Relaxed structures: Fm-3m SrSe(100) on I4/mcm RbN3(001)

2 cells of SrSe(100) on 1 of RbN3(001), with [010] along [010]; the film is strained by +0.1% and +0.1% in the plane and +0.2% along its normal. The learned potential PET-MAD placed the film on the substrate, for up to three pairs of terminations. DFT then relaxed up to 6 Å on each side of the interface, with the rest of the substrate held and the rest of the film rigid, and the same atoms of each slab alone.

The interface (30 N, 10 Rb, 12 Se and 12 Sr atoms), relaxed in r2SCAN+rVV10:
64
Lattice="6.255 0 0 0 6.255 0 0 0 50.4" pbc="T T F"
N 2.306 0.82 7.22
N 3.976 5.418 7.224
N 3.142 6.248 7.218
Rb 3.133 3.125 8.748
Rb 0.009 -0.001 8.752
N 3.957 0.828 10.584
N 0.837 2.294 10.642
N 2.3 5.416 10.587
N 3.128 6.25 10.582
N 0.006 3.126 10.655
N 5.429 3.956 10.656
Rb 0 0 12.503
Rb 3.127 3.127 12.503
N 3.127 0 14.342
N 2.291 0.836 14.342
N 5.419 2.291 14.342
N 0 3.127 14.342
N 0.836 3.964 14.342
N 3.964 5.419 14.342
Rb 0 0 16.181
Rb 3.127 3.127 16.181
N 3.127 0 18.02
N 3.964 0.836 18.02
N 0.836 2.291 18.02
N 0 3.127 18.02
N 5.419 3.964 18.021
N 2.291 5.419 18.02
Rb 3.129 3.124 19.872
Rb 6.254 6.253 19.873
N 6.247 3.113 21.735
N 0.825 3.946 21.724
N 2.296 0.824 21.758
N 5.415 2.281 21.752
N 3.96 5.414 21.763
N 3.128 6.247 21.761
Rb 3.1 3.128 23.593
Rb 0.012 6.221 23.595
N 3.179 0.041 25.016
N 4.008 0.869 25.036
N 2.352 5.467 25.022
Se 1.572 1.669 27.48
Se 4.808 4.689 27.481
Sr 4.731 1.593 27.566
Sr 1.649 4.764 27.571
Sr 1.614 1.625 30.615
Sr 4.765 4.73 30.615
Se 4.74 1.6 30.651
Se 1.639 4.755 30.653
Se 1.626 1.614 33.755
Sr 4.753 1.614 33.755
Sr 1.626 4.741 33.755
Se 4.753 4.741 33.755
Sr 1.626 1.614 36.888
Se 4.753 1.614 36.888
Se 1.626 4.741 36.888
Sr 4.753 4.741 36.888
Se 1.627 1.617 39.998
Sr 4.759 1.618 40.024
Sr 1.632 4.746 40.024
Se 4.755 4.745 39.998
Sr 1.627 1.618 43.058
Se 4.755 1.618 43.141
Se 1.627 4.746 43.141
Sr 4.755 4.745 43.058

The strained slab of Fm-3m SrSe(100) alone (12 Se and 12 Sr atoms), relaxed in r2SCAN+rVV10:
24
Lattice="6.255 0 0 0 6.255 0 0 0 28.8" pbc="T T F"
Se 1.625 1.613 6.582
Se 4.752 4.741 6.582
Sr 4.752 1.612 6.664
Sr 1.625 4.74 6.664
Sr 1.625 1.611 9.698
Se 4.751 1.612 9.724
Se 1.623 4.739 9.724
Sr 4.752 4.738 9.698
Se 1.623 1.609 12.833
Sr 4.751 1.609 12.833
Sr 1.623 4.736 12.833
Se 4.751 4.736 12.833
Sr 1.623 1.609 15.966
Se 4.751 1.609 15.966
Se 1.623 4.736 15.966
Sr 4.751 4.736 15.966
Se 1.625 1.612 19.076
Sr 4.756 1.613 19.101
Sr 1.629 4.741 19.101
Se 4.752 4.74 19.076
Sr 1.625 1.613 22.136
Sr 4.752 4.74 22.136
Se 4.752 1.613 22.218
Se 1.625 4.741 22.218

The interface (30 N, 10 Rb, 12 Se and 12 Sr atoms), relaxed in r2SCAN+rVV10:
64
Lattice="6.255 0 0 0 6.255 0 0 0 50.4" pbc="T T F"
Rb 0.004 6.223 6.713
N 4.026 0.763 8.331
N 0.771 2.215 8.31
N 0.013 3.112 8.34
N 2.243 5.487 8.343
N 3.134 6.253 8.337
N 5.507 4.008 8.369
Rb 3.127 3.127 10.065
Rb 0.002 0.003 10.294
N 3.127 0 12.071
N 2.291 0.836 12.071
N 5.419 2.291 12.071
N 0 3.127 12.071
N 0.836 3.964 12.071
N 3.964 5.419 12.071
Rb 0 0 13.911
Rb 3.127 3.127 13.911
N 3.127 0 15.75
N 3.964 0.836 15.75
N 0.836 2.291 15.75
N 0 3.127 15.75
N 5.419 3.964 15.75
N 2.291 5.419 15.75
Rb 0 0 17.589
Rb 3.127 3.127 17.589
N 5.426 2.326 19.439
N 3.93 5.404 19.403
N 3.112 6.25 19.427
N 2.295 0.842 19.453
N 0.025 3.138 19.459
N 0.877 3.948 19.479
Rb 6.171 0.011 21.158
Rb 3.228 3.038 21.501
N 5.844 3.881 22.794
N 0.244 2.92 22.98
N 3.913 0.462 23.077
N 0.91 1.968 23.161
N 3.598 0.154 24.165
Rb 0.285 5.923 24.792
N 3.305 6.083 25.26
Sr 3.339 5.988 27.927
Se 3.341 2.86 28
Se 0.209 5.974 28.057
Sr 0.213 2.846 28.203
Sr 3.34 2.85 31.14
Se 3.339 5.979 31.139
Se 0.212 2.847 31.197
Sr 0.211 5.974 31.178
Sr 0.212 2.848 34.285
Se 3.339 2.848 34.285
Se 0.212 5.976 34.285
Sr 3.339 5.976 34.285
Se 0.212 2.848 37.418
Sr 3.339 2.848 37.418
Sr 0.212 5.976 37.418
Se 3.339 5.976 37.418
Se 3.341 2.852 40.528
Se 0.214 5.979 40.528
Sr 0.218 2.853 40.553
Sr 3.345 5.981 40.553
Sr 3.341 2.852 43.588
Sr 0.213 5.98 43.588
Se 0.213 2.853 43.671
Se 3.341 5.981 43.671
